Relaxed structures from a DFT study of Cl on Se's site beside Cl on Se's site in the same plane in free-standing monolayer 2H-WSe2

They can include metastable forms and reference structures, such as a clean host or a free molecule. Learned potentials proposed many of the starting structures, and made any amorphous part.

A slab (Cl2Se70W36, charge -2, net moment 2 μB), relaxed in HSE06:
108
Lattice="19.7233 0 0 -9.8616 17.0809 0 0 0 19" pbc="T T F"
Se 0.007 1.834 7.488
Se -8.161 16.078 7.585
Se 8.189 16.114 7.622
Se 6.569 1.902 7.709
Se 9.861 1.901 7.725
Se 13.153 1.906 7.718
Se 8.221 4.741 7.73
Se 11.506 4.746 7.734
Se 4.94 4.753 7.726
Se 14.784 4.762 7.738
Se 0.001 7.541 7.728
Se -3.281 7.571 7.715
Se 3.274 7.584 7.717
Se 6.569 7.59 7.725
Se 9.861 7.588 7.72
Se 13.151 7.593 7.727
Se -4.92 10.424 7.712
Se -1.637 10.414 7.727
Se 1.639 10.417 7.726
Se 4.924 10.43 7.713
Se 8.213 10.431 7.702
Se 11.511 10.431 7.7
Se -6.551 13.266 7.678
Se -3.276 13.28 7.7
Se 0.004 13.279 7.71
Se 3.282 13.282 7.705
Se 6.563 13.278 7.681
Se 9.863 13.271 7.666
Se -4.921 16.147 7.686
Se -1.64 16.134 7.715
Se 1.648 16.136 7.718
Se 4.933 16.146 7.694
Se 3.21 1.978 7.784
Se 16.466 1.957 7.752
Se 1.642 4.671 7.815
Se -1.646 4.596 7.861
W -9.791 17.078 9.167
W 16.443 0.017 9.338
W 9.864 11.391 9.347
W -8.209 14.229 9.312
W -4.926 14.239 9.346
W 8.223 14.234 9.314
W -6.6 17.061 9.32
W 6.569 0.005 9.368
W 9.863 0 9.378
W 13.161 0.003 9.373
W -1.397 2.552 9.411
W 1.359 2.715 9.425
W 8.21 2.834 9.386
W 11.508 2.838 9.388
W 4.971 2.874 9.39
W 14.754 2.884 9.395
W 0.005 5.708 9.417
W 3.339 5.72 9.398
W 6.578 5.695 9.389
W 9.861 5.697 9.387
W 13.143 5.706 9.396
W 16.39 5.731 9.399
W -4.915 8.538 9.386
W -1.642 8.51 9.393
W 1.632 8.52 9.395
W 4.917 8.541 9.382
W 8.219 8.545 9.375
W 11.503 8.548 9.376
W -6.568 11.388 9.357
W -3.286 11.388 9.369
W 0.002 11.386 9.376
W 3.287 11.387 9.371
W 6.574 11.396 9.359
W -1.64 14.228 9.367
W 1.644 14.231 9.37
W 4.935 14.237 9.352
Se 8.303 16.19 10.927
Se 3.219 1.9 10.986
Se 9.859 1.891 11.043
Se 16.45 1.901 11.024
Se 1.67 4.718 11.034
Se 8.221 4.74 11.045
Se 11.498 4.743 11.048
Cl -1.688 4.757 10.986
Se 6.576 7.602 11.039
Se 9.86 7.601 11.039
Se 13.143 7.611 11.045
Se -4.932 10.45 11.029
Se -1.644 10.434 11.031
Se 1.645 10.439 11.035
Se 4.937 10.449 11.029
Se 8.222 10.456 11.019
Se 11.503 10.458 11.02
Se -6.582 13.303 11
Se -3.296 13.293 11.021
Se 0.002 13.286 11.032
Se 3.299 13.292 11.023
Se 6.596 13.311 11.004
Se 9.866 13.307 10.983
Se -4.964 16.142 11.002
Se -1.651 16.127 11.027
Se 1.654 16.129 11.031
Se 4.966 16.137 11.014
Se -8.26 16.165 10.956
Se 6.57 1.881 11.056
Se 13.147 1.886 11.054
Se 4.948 4.748 11.06
Se 14.772 4.756 11.062
Se -3.289 7.605 11.075
Se -0.001 7.585 11.08
Se 3.287 7.6 11.066
Cl -0.059 2.223 11.512

A slab (Cl2Se70W36, charge +2), relaxed in HSE06:
108
Lattice="19.7233 0 0 -9.8616 17.0809 0 0 0 19" pbc="T T F"
Se -0.009 1.888 7.824
Se 3.282 1.911 7.834
Se 6.572 1.903 7.842
Se 9.862 1.901 7.843
Se 13.154 1.905 7.842
Se 16.448 1.905 7.824
Se -1.656 4.742 7.824
Se 1.649 4.748 7.828
Se 4.931 4.749 7.847
Se 8.217 4.748 7.846
Se 11.503 4.749 7.844
Se 14.789 4.758 7.835
Se -3.301 7.586 7.833
Se 0.009 7.58 7.834
Se 3.291 7.589 7.847
Se 6.575 7.592 7.847
Se 9.86 7.593 7.847
Se 13.144 7.592 7.847
Se -4.936 10.436 7.844
Se -1.645 10.431 7.842
Se 1.647 10.434 7.842
Se 4.933 10.436 7.846
Se 8.218 10.436 7.847
Se 11.502 10.436 7.845
Se -6.579 13.282 7.844
Se -3.29 13.283 7.841
Se 0.001 13.283 7.841
Se 3.291 13.284 7.843
Se 6.577 13.28 7.843
Se 9.86 13.28 7.846
Se -8.229 16.123 7.833
Se -4.937 16.134 7.842
Se -1.645 16.133 7.841
Se 1.647 16.134 7.84
Se 4.939 16.133 7.842
Se 8.227 16.122 7.835
W 3.267 0.01 9.498
W 6.57 0.004 9.503
W 9.864 0.002 9.503
W 13.157 0.004 9.502
W 16.455 0.013 9.501
W 4.924 2.849 9.508
W 8.217 2.849 9.507
W 18.075 2.844 9.472
W 1.633 2.853 9.486
W 11.509 2.853 9.505
W 14.814 2.856 9.501
W 0 5.681 9.486
W 3.281 5.69 9.513
W 6.573 5.695 9.511
W 9.862 5.695 9.51
W 13.149 5.693 9.511
W 16.427 5.697 9.49
W -1.645 8.518 9.498
W 1.643 8.533 9.508
W 4.932 8.538 9.511
W 8.217 8.54 9.512
W 11.503 8.541 9.511
W 14.792 8.536 9.51
W -3.29 11.382 9.504
W 0.001 11.381 9.503
W 3.289 11.384 9.507
W 6.576 11.386 9.51
W 9.861 11.385 9.511
W 13.144 11.384 9.508
W -4.936 14.233 9.504
W -1.646 14.233 9.502
W 1.646 14.235 9.503
W 4.938 14.234 9.505
W 8.218 14.234 9.51
W 11.502 14.236 9.509
W 9.86 17.072 9.49
Cl -0.007 1.903 11.04
Cl -1.643 4.736 11.04
Se 3.273 1.902 11.162
Se 6.573 1.898 11.169
Se 9.864 1.898 11.167
Se 13.159 1.903 11.162
Se 16.449 1.905 11.164
Se 1.631 4.737 11.162
Se 4.931 4.745 11.174
Se 8.218 4.744 11.173
Se 11.503 4.744 11.173
Se 14.796 4.748 11.167
Se -3.286 7.585 11.167
Se -0.003 7.576 11.162
Se 3.288 7.592 11.174
Se 6.574 7.591 11.176
Se 9.86 7.591 11.176
Se 13.146 7.592 11.174
Se -4.932 10.438 11.17
Se -1.644 10.426 11.161
Se 1.643 10.437 11.169
Se 4.93 10.438 11.173
Se 8.217 10.437 11.175
Se 11.504 10.438 11.176
Se -6.575 13.284 11.17
Se -3.289 13.284 11.166
Se 0 13.283 11.164
Se 3.289 13.287 11.167
Se 6.573 13.284 11.173
Se 9.861 13.282 11.174
Se -8.223 16.135 11.166
Se -4.941 16.137 11.161
Se -1.645 16.132 11.164
Se 1.648 16.134 11.165
Se 4.941 16.137 11.162
Se 8.223 16.133 11.167

A slab (Cl2Se70W36, charge +1, net moment 1 μB), relaxed in HSE06:
108
Lattice="19.7233 0 0 -9.8616 17.0809 0 0 0 19" pbc="T T F"
Se 9.856 1.9 7.845
Se 13.137 1.898 7.827
Se 16.412 1.876 7.777
Se -1.655 4.797 7.773
Se 11.497 4.752 7.843
Se 14.781 4.764 7.82
Se -3.304 7.601 7.829
Se 0.016 7.585 7.843
Se 13.14 7.602 7.846
Se -1.643 10.436 7.848
Se -1.648 16.132 7.849
Se 1.644 16.129 7.844
Se 4.939 16.123 7.845
Se -0.01 1.885 7.853
Se 3.272 1.909 7.867
Se 6.568 1.9 7.854
Se 1.651 4.729 7.857
Se 4.925 4.747 7.864
Se 8.211 4.749 7.855
Se 3.289 7.584 7.865
Se 6.572 7.593 7.862
Se 9.856 7.597 7.856
Se -4.937 10.442 7.852
Se 1.649 10.435 7.856
Se 4.934 10.436 7.863
Se 8.217 10.44 7.864
Se 11.499 10.442 7.859
Se -6.58 13.287 7.86
Se -3.291 13.286 7.852
Se 0.001 13.283 7.85
Se 3.292 13.281 7.855
Se 6.583 13.284 7.865
Se 9.861 13.285 7.867
Se -8.235 16.133 7.87
Se -4.941 16.135 7.858
Se 8.246 16.125 7.865
W 18.025 2.889 9.364
W 0.005 0.005 9.541
W 3.276 0.005 9.526
W 6.572 0.001 9.515
W 9.863 0.001 9.507
W 13.155 0.006 9.498
W 16.452 0 9.5
W 1.626 2.838 9.533
W 4.93 2.849 9.524
W 8.217 2.848 9.513
W 11.507 2.85 9.5
W 14.796 2.856 9.469
W -3.29 5.704 9.47
W -0.003 5.682 9.487
W 3.278 5.686 9.532
W 6.571 5.695 9.524
W 9.86 5.696 9.514
W 13.147 5.699 9.502
W -1.647 8.523 9.5
W 1.642 8.537 9.521
W 4.93 8.538 9.527
W 8.216 8.541 9.524
W 11.503 8.542 9.518
W 14.79 8.54 9.511
W -3.289 11.384 9.512
W 0.001 11.382 9.513
W 3.287 11.386 9.521
W 6.575 11.387 9.527
W 9.861 11.387 9.528
W 13.147 11.386 9.52
W -8.219 14.232 9.53
W -4.933 14.234 9.518
W -1.644 14.233 9.511
W 1.646 14.234 9.511
W 4.933 14.235 9.518
W 8.223 14.235 9.533
Cl -1.643 4.728 11.03
Se 16.475 1.929 11.114
Se 14.801 4.741 11.142
Cl 0.146 1.822 11.227
Se 3.294 1.902 11.185
Se 6.58 1.896 11.179
Se 9.869 1.899 11.168
Se 13.166 1.909 11.152
Se 1.619 4.741 11.18
Se 4.932 4.744 11.189
Se 8.221 4.743 11.179
Se 11.509 4.743 11.167
Se -3.287 7.577 11.162
Se -0.009 7.575 11.164
Se 3.283 7.592 11.188
Se 6.574 7.59 11.188
Se 9.863 7.589 11.182
Se 13.148 7.588 11.174
Se -4.929 10.435 11.176
Se -1.645 10.424 11.167
Se 1.64 10.438 11.181
Se 4.928 10.439 11.187
Se 8.217 10.437 11.19
Se 11.507 10.435 11.185
Se -6.569 13.281 11.185
Se -3.284 13.282 11.175
Se 0 13.284 11.173
Se 3.286 13.29 11.179
Se 6.57 13.287 11.188
Se 9.863 13.281 11.195
Se -8.212 16.122 11.194
Se -4.931 16.133 11.18
Se -1.64 16.132 11.172
Se 1.651 16.139 11.166
Se 4.937 16.146 11.165
Se 8.21 16.14 11.188

A slab (Cl2Se70W36, charge +1, net moment 1 μB), relaxed in HSE06:
108
Lattice="19.7233 0 0 -9.8616 17.0809 0 0 0 19" pbc="T T F"
Se 3.292 1.917 7.827
Se 6.575 1.904 7.846
Se 9.856 1.897 7.847
Se 16.384 1.867 7.775
Se 11.508 4.746 7.849
Se 14.797 4.745 7.844
Se 1.689 4.771 7.82
Se -3.29 7.567 7.838
Se 0.019 7.586 7.827
Se -4.932 10.431 7.849
Se -1.644 10.425 7.849
Se 1.649 10.436 7.846
Se -6.581 13.287 7.849
Se -3.293 13.282 7.845
Se -0.004 13.28 7.846
Se 3.284 13.281 7.848
Se 6.577 13.286 7.849
Se -8.24 16.141 7.838
Se -4.942 16.138 7.848
Se -1.65 16.131 7.846
Se 1.636 16.128 7.845
Se 8.22 16.135 7.844
Se -0.013 1.935 7.85
Se 13.136 1.896 7.851
Se -1.618 4.714 7.85
Se 8.227 4.749 7.851
Se 4.949 4.754 7.851
Se 3.305 7.602 7.851
Se 6.586 7.598 7.852
Se 9.868 7.595 7.853
Se 13.152 7.587 7.854
Se 4.939 10.444 7.851
Se 8.224 10.442 7.853
Se 11.506 10.439 7.851
Se 9.859 13.29 7.854
Se 4.922 16.122 7.851
W 3.262 0.02 9.501
W 6.569 0.006 9.507
W 16.429 0.017 9.508
W 19.713 0.008 9.492
W 4.93 2.848 9.51
W 8.217 2.848 9.511
W 11.497 2.849 9.511
W 14.804 2.832 9.508
W 17.926 2.758 9.462
W 1.689 2.904 9.48
W 0.073 5.704 9.48
W 3.304 5.703 9.514
W 6.588 5.701 9.515
W 9.87 5.696 9.515
W 13.155 5.685 9.515
W 16.438 5.68 9.492
W -4.921 8.53 9.513
W -1.639 8.509 9.501
W 1.644 8.539 9.51
W 4.944 8.548 9.515
W 8.226 8.545 9.516
W 11.51 8.542 9.516
W -6.576 11.386 9.512
W -3.289 11.381 9.507
W 0.002 11.379 9.507
W 3.288 11.386 9.511
W 6.581 11.393 9.515
W 9.866 11.39 9.516
W -8.222 14.248 9.513
W -4.937 14.235 9.507
W -1.65 14.23 9.506
W 1.639 14.231 9.508
W 4.929 14.226 9.511
W 8.213 14.243 9.515
W -0.005 17.078 9.508
W 3.278 17.075 9.509
Cl -0.019 1.937 11.029
Cl -1.619 4.709 11.03
Se 3.278 1.91 11.17
Se 6.573 1.899 11.172
Se 9.857 1.894 11.173
Se 13.14 1.896 11.166
Se 16.388 1.87 11.225
Se 4.948 4.748 11.174
Se 8.226 4.745 11.176
Se 11.508 4.742 11.178
Se 14.805 4.736 11.168
Se 1.67 4.76 11.177
Se -3.276 7.568 11.167
Se 0.006 7.578 11.17
Se 3.299 7.604 11.174
Se 6.584 7.597 11.18
Se 9.869 7.593 11.179
Se 13.155 7.587 11.175
Se -4.928 10.434 11.171
Se -1.643 10.42 11.161
Se 1.644 10.436 11.172
Se 4.936 10.445 11.176
Se 8.223 10.443 11.179
Se 11.509 10.441 11.178
Se -6.577 13.29 11.171
Se -3.292 13.282 11.169
Se -0.006 13.279 11.168
Se 3.282 13.283 11.173
Se 6.574 13.289 11.178
Se 9.861 13.292 11.175
Se -4.947 16.141 11.16
Se -1.652 16.129 11.168
Se 1.636 16.127 11.172
Se 4.925 16.125 11.166
Se 8.217 16.147 11.168
Se -8.233 16.153 11.167

A slab (Cl2Se70W36), relaxed in HSE06:
108
Lattice="19.7233 0 0 -9.8616 17.0809 0 0 0 19" pbc="T T F"
Se 0.037 1.896 7.552
Se 6.562 1.903 7.746
Se 9.863 1.903 7.741
Se 13.167 1.911 7.737
Se 4.934 4.745 7.738
Se 8.218 4.744 7.747
Se 14.782 4.76 7.741
Se -0.002 7.549 7.738
Se -3.292 7.57 7.732
Se 3.281 7.581 7.741
Se 6.574 7.588 7.741
Se 9.863 7.589 7.742
Se -4.932 10.428 7.738
Se -1.647 10.418 7.742
Se 1.639 10.422 7.735
Se 4.93 10.433 7.727
Se 8.217 10.431 7.727
Se 11.508 10.432 7.734
Se -6.572 13.279 7.719
Se -3.291 13.282 7.732
Se -0.004 13.279 7.728
Se 3.285 13.281 7.721
Se 6.577 13.282 7.711
Se 9.865 13.271 7.708
Se -8.235 16.128 7.698
Se -4.944 16.141 7.726
Se -1.65 16.135 7.736
Se 1.644 16.137 7.731
Se 4.936 16.142 7.706
Se 8.228 16.122 7.66
Se 3.242 1.934 7.769
Se 16.491 1.949 7.761
Se -1.648 4.625 7.828
Se 1.635 4.704 7.783
Se 11.507 4.748 7.75
Se 13.149 7.592 7.75
W -0.047 0.096 9.267
W 3.261 0.005 9.379
W 6.559 -0.002 9.397
W 9.861 0.002 9.395
W 13.165 0.003 9.384
W -1.41 2.627 9.419
W 1.502 2.774 9.435
W 8.216 2.844 9.405
W 11.513 2.842 9.404
W 4.93 2.87 9.413
W 14.786 2.891 9.406
W 0.002 5.683 9.414
W 3.311 5.691 9.41
W 6.57 5.692 9.406
W 9.86 5.696 9.408
W 13.15 5.698 9.415
W 16.396 5.706 9.403
W -4.92 8.537 9.409
W -1.644 8.507 9.402
W 1.631 8.523 9.403
W 4.928 8.542 9.397
W 8.218 8.541 9.398
W 11.502 8.543 9.404
W -6.575 11.391 9.394
W -3.293 11.382 9.395
W -0.001 11.381 9.392
W 3.288 11.383 9.386
W 6.575 11.392 9.383
W 9.859 11.388 9.385
W -4.941 14.239 9.387
W -1.646 14.231 9.391
W 1.644 14.231 9.385
W 4.937 14.241 9.371
W 8.231 14.24 9.36
W 11.496 14.226 9.367
W 6.602 17.073 9.352
Cl -1.648 4.694 10.947
Se 3.255 1.893 11.048
Se 16.488 1.882 11.03
Se -6.589 13.301 11.048
Se -3.295 13.288 11.049
Se 0.001 13.283 11.05
Se 3.297 13.29 11.039
Se 6.588 13.305 11.032
Se 9.858 13.295 11.035
Se -4.962 16.137 11.049
Se 1.655 16.13 11.045
Se 4.962 16.138 11.029
Se -8.299 16.183 10.987
Se 8.257 16.18 11.01
Se 6.567 1.892 11.064
Se 9.865 1.893 11.062
Se 13.166 1.89 11.061
Se 1.652 4.745 11.056
Se 4.937 4.748 11.083
Se 8.217 4.743 11.067
Se 11.501 4.741 11.069
Se 14.784 4.75 11.085
Se -3.284 7.585 11.082
Se -0.006 7.578 11.076
Se 3.289 7.596 11.065
Se 6.573 7.598 11.061
Se 9.858 7.596 11.066
Se 13.145 7.601 11.07
Se -4.935 10.444 11.06
Se -1.645 10.428 11.05
Se 1.644 10.437 11.051
Se 4.934 10.447 11.05
Se 8.216 10.448 11.051
Se 11.5 10.449 11.056
Se -1.65 16.129 11.053
Cl 0.061 2.202 11.448

A slab (Cl2Se70W36, net moment 2 μB), relaxed in HSE06:
108
Lattice="19.7233 0 0 -9.8616 17.0809 0 0 0 19" pbc="T T F"
Se 16.292 1.816 7.735
Se 0.024 1.926 7.905
Se 3.294 1.92 7.918
Se 6.571 1.902 7.925
Se 9.842 1.895 7.913
Se 13.099 1.889 7.886
Se -1.608 4.741 7.916
Se 1.683 4.769 7.923
Se 4.946 4.755 7.935
Se 8.224 4.75 7.928
Se 11.507 4.751 7.917
Se 14.803 4.759 7.907
Se -3.285 7.567 7.926
Se 0.021 7.586 7.92
Se 3.304 7.6 7.935
Se 6.586 7.598 7.932
Se 9.87 7.597 7.931
Se 13.155 7.592 7.93
Se -4.931 10.431 7.93
Se -1.646 10.423 7.929
Se 1.645 10.433 7.924
Se 4.938 10.44 7.927
Se 8.227 10.441 7.93
Se 11.509 10.44 7.932
Se -6.58 13.287 7.93
Se -3.297 13.279 7.924
Se -0.013 13.274 7.918
Se 3.274 13.269 7.912
Se 6.58 13.282 7.916
Se 9.866 13.289 7.928
Se -8.237 16.143 7.923
Se -4.945 16.137 7.928
Se -1.66 16.127 7.918
Se 1.618 16.117 7.902
Se 4.896 16.092 7.884
Se 8.234 16.132 7.903
W 17.861 2.707 9.353
W 14.774 2.819 9.523
W 6.538 17.077 9.52
W -0.003 0.03 9.567
W 3.269 0.018 9.585
W 6.568 0.003 9.584
W 4.937 2.848 9.593
W 8.216 2.847 9.585
W 11.489 2.843 9.569
W 1.696 2.897 9.581
W -3.263 5.674 9.573
W 0.069 5.713 9.584
W 3.307 5.706 9.603
W 6.589 5.701 9.595
W 9.871 5.696 9.588
W 13.158 5.686 9.581
W -4.922 8.532 9.592
W -1.637 8.516 9.587
W 1.648 8.545 9.593
W 4.945 8.549 9.594
W 8.227 8.546 9.594
W 11.513 8.542 9.593
W -6.573 11.388 9.592
W -3.289 11.382 9.588
W -0.001 11.38 9.584
W 3.286 11.385 9.584
W 6.581 11.394 9.586
W 9.867 11.393 9.593
W -8.22 14.246 9.591
W -4.937 14.235 9.588
W -1.653 14.229 9.581
W 1.633 14.227 9.573
W 4.919 14.221 9.567
W 8.217 14.245 9.578
W -0.012 17.075 9.573
W 3.268 17.069 9.55
Cl 0.077 1.918 11.184
Se 9.86 1.89 11.239
Se 13.144 1.888 11.208
Se 16.41 1.881 11.202
Se 11.515 4.734 11.241
Se 14.811 4.706 11.216
Cl -1.589 4.812 11.197
Se -3.279 7.563 11.245
Se -1.643 10.424 11.244
Se -3.291 13.283 11.247
Se -0.006 13.282 11.241
Se 3.28 13.287 11.238
Se 6.571 13.299 11.239
Se 9.855 13.299 11.249
Se -4.944 16.14 11.243
Se -1.65 16.129 11.241
Se 1.639 16.129 11.228
Se 4.921 16.131 11.207
Se -8.24 16.154 11.243
Se 8.194 16.167 11.211
Se 3.296 1.907 11.256
Se 6.579 1.897 11.25
Se 4.953 4.749 11.258
Se 8.231 4.744 11.251
Se 1.674 4.762 11.265
Se 0.014 7.597 11.257
Se 3.302 7.609 11.258
Se 6.587 7.599 11.257
Se 9.871 7.591 11.254
Se 13.158 7.579 11.25
Se -4.927 10.433 11.252
Se 1.645 10.443 11.25
Se 8.222 10.447 11.253
Se 11.509 10.441 11.255
Se 4.937 10.45 11.25
Se -6.577 13.291 11.251

A slab (Cl2Se70W36, charge -1, net moment 1 μB), relaxed in HSE06:
108
Lattice="19.7233 0 0 -9.8616 17.0809 0 0 0 19" pbc="T T F"
Se -1.649 4.774 7.354
Se 3.251 1.911 7.542
Se 6.563 1.903 7.544
Se 9.862 1.901 7.542
Se 13.17 1.902 7.54
Se 1.674 4.731 7.476
Se 4.935 4.741 7.536
Se 8.217 4.746 7.542
Se 11.501 4.744 7.533
Se 14.769 4.738 7.473
Se -3.31 7.597 7.458
Se 0.02 7.591 7.461
Se 3.299 7.595 7.517
Se 6.579 7.592 7.541
Se 9.858 7.593 7.541
Se 13.138 7.598 7.517
Se -4.939 10.45 7.518
Se -1.646 10.44 7.505
Se 1.649 10.449 7.515
Se 4.935 10.446 7.542
Se 11.501 10.445 7.544
Se -6.585 13.296 7.549
Se -3.294 13.295 7.533
Se 0 13.295 7.533
Se 3.294 13.296 7.545
Se -1.649 16.14 7.541
Se 1.651 16.141 7.549
Se -8.244 16.15 7.548
Se 8.219 10.443 7.552
Se 6.577 13.292 7.563
Se 9.863 13.29 7.565
Se -4.95 16.145 7.555
Se 8.226 16.121 7.563
Se 4.947 16.152 7.553
Se -0.15 1.982 7.685
Se 16.55 1.963 7.66
W -0.015 5.628 9.057
W 16.462 5.64 9.054
W -1.647 8.508 9.127
W 3.258 0.02 9.214
W 6.569 0.007 9.204
W 9.858 0.005 9.203
W 13.159 0.014 9.21
W 4.913 2.848 9.204
W 11.514 2.849 9.197
W 1.638 2.889 9.197
W 8.214 2.85 9.202
W 14.793 2.882 9.199
W 3.277 5.697 9.178
W 6.572 5.694 9.202
W 9.864 5.694 9.201
W 13.16 5.7 9.174
W -4.931 8.538 9.16
W 1.643 8.538 9.157
W 4.929 8.539 9.193
W 8.218 8.54 9.207
W 11.507 8.54 9.195
W -6.569 11.387 9.199
W -3.287 11.382 9.178
W -0.003 11.381 9.176
W 3.28 11.388 9.196
W 6.574 11.386 9.213
W 9.865 11.385 9.215
W -4.935 14.236 9.204
W -1.647 14.237 9.195
W 1.642 14.235 9.201
W 4.925 14.248 9.216
W 8.222 14.235 9.23
W -8.214 14.251 9.222
W 6.602 17.038 9.233
W 9.853 17.035 9.231
W -1.683 3.285 9.347
Cl -0.011 1.906 10.772
Se 1.583 4.777 10.833
Se 14.86 4.777 10.827
Se -3.256 7.5 10.77
Se -0.031 7.499 10.765
Se 3.266 7.594 10.837
Se 13.17 7.59 10.838
Se -4.913 10.416 10.843
Se -1.644 10.39 10.815
Se 1.625 10.416 10.84
Se -0.007 13.271 10.849
Se 3.261 1.923 10.87
Se 6.566 1.905 10.862
Se 9.866 1.905 10.86
Se 13.164 1.921 10.864
Se 16.457 1.93 10.854
Se 8.219 4.747 10.862
Se 4.91 4.754 10.855
Se 11.529 4.752 10.851
Se 6.567 7.591 10.862
Se 9.869 7.59 10.862
Se 4.918 10.433 10.86
Se 8.217 10.434 10.872
Se 11.517 10.431 10.864
Se -6.567 13.28 10.868
Se -3.284 13.272 10.852
Se 3.279 13.281 10.864
Se 6.564 13.28 10.877
Se 9.871 13.278 10.881
Se -8.214 16.139 10.9
Se -4.94 16.141 10.861
Se -1.647 16.132 10.861
Se 1.643 16.137 10.861
Se 4.926 16.143 10.888
Se 8.218 16.118 10.906
Cl -1.573 4.366 11.646

A slab (Cl2Se70W36, charge -1, net moment 1 μB), relaxed in HSE06:
108
Lattice="19.7233 0 0 -9.8616 17.0809 0 0 0 19" pbc="T T F"
Se 16.278 1.735 7.706
Se 13.048 1.84 7.854
Se 6.555 1.896 7.94
Se 9.821 1.88 7.92
Se 8.228 4.745 7.94
Se 11.519 4.741 7.916
Se 14.835 4.715 7.927
Se -1.535 4.87 7.854
Se -3.277 7.602 7.916
Se 0.049 7.626 7.933
Se 9.879 7.595 7.949
Se 13.173 7.588 7.933
Se -4.928 10.443 7.949
Se -3.301 13.282 7.947
Se -0.014 13.27 7.945
Se 3.281 13.266 7.948
Se -1.671 16.118 7.936
Se 1.606 16.093 7.919
Se 4.902 16.078 7.929
Se 3.262 1.922 7.958
Se 1.708 4.76 7.957
Se 4.956 4.753 7.958
Se 3.317 7.603 7.968
Se 6.594 7.6 7.958
Se -1.638 10.435 7.952
Se 1.659 10.443 7.959
Se 4.948 10.444 7.965
Se 8.233 10.444 7.962
Se 11.515 10.44 7.955
Se -6.586 13.296 7.956
Se 6.587 13.283 7.959
Se 9.865 13.291 7.968
Se -4.959 16.14 7.957
Se 8.248 16.131 7.957
Se -8.254 16.165 7.967
Se -0.144 2.009 8.087
W 17.553 2.98 9.35
W 14.731 2.679 9.496
W 3.264 0.021 9.623
W 6.562 0.001 9.604
W 19.708 0.016 9.633
W 4.934 2.845 9.616
W 8.207 2.84 9.594
W 11.478 2.826 9.564
W 1.682 2.902 9.636
W -3.18 5.724 9.556
W 3.328 5.706 9.631
W 6.602 5.698 9.614
W 9.884 5.682 9.593
W 13.171 5.679 9.571
W 0.119 5.762 9.595
W -4.913 8.537 9.603
W -1.63 8.527 9.603
W 4.958 8.55 9.626
W 8.238 8.542 9.617
W 11.533 8.532 9.606
W 1.66 8.556 9.626
W -6.57 11.392 9.614
W -3.286 11.386 9.61
W 0.004 11.384 9.614
W 3.296 11.388 9.622
W 6.59 11.392 9.625
W 9.875 11.387 9.624
W -4.939 14.236 9.613
W -1.657 14.227 9.605
W 1.628 14.217 9.602
W 4.92 14.213 9.609
W 8.218 14.241 9.626
W -8.218 14.252 9.625
W -0.021 17.063 9.587
W 3.239 17.063 9.565
W 6.553 17.067 9.563
Cl -1.52 4.787 11.149
Se 9.852 1.885 11.243
Se 13.109 1.87 11.227
Se 16.377 1.881 11.249
Se 11.541 4.722 11.234
Se 14.854 4.656 11.152
Se 1.625 16.122 11.25
Se 4.906 16.135 11.233
Cl 0.097 1.893 11.264
Se 3.303 1.912 11.291
Se 6.578 1.894 11.268
Se 4.972 4.745 11.281
Se 8.248 4.735 11.261
Se 1.692 4.777 11.294
Se -3.27 7.565 11.264
Se 0.02 7.618 11.289
Se 3.316 7.609 11.288
Se 6.603 7.592 11.281
Se 9.891 7.576 11.262
Se 13.18 7.555 11.254
Se -4.924 10.431 11.269
Se -1.643 10.426 11.266
Se 4.946 10.447 11.286
Se 8.236 10.437 11.283
Se 11.523 10.426 11.275
Se 1.651 10.45 11.284
Se -6.575 13.289 11.278
Se -3.293 13.283 11.271
Se -0.012 13.282 11.27
Se 3.277 13.288 11.276
Se 6.572 13.293 11.283
Se 9.866 13.29 11.283
Se -8.229 16.146 11.289
Se -4.942 16.139 11.268
Se -1.655 16.128 11.261
Se 8.192 16.163 11.266
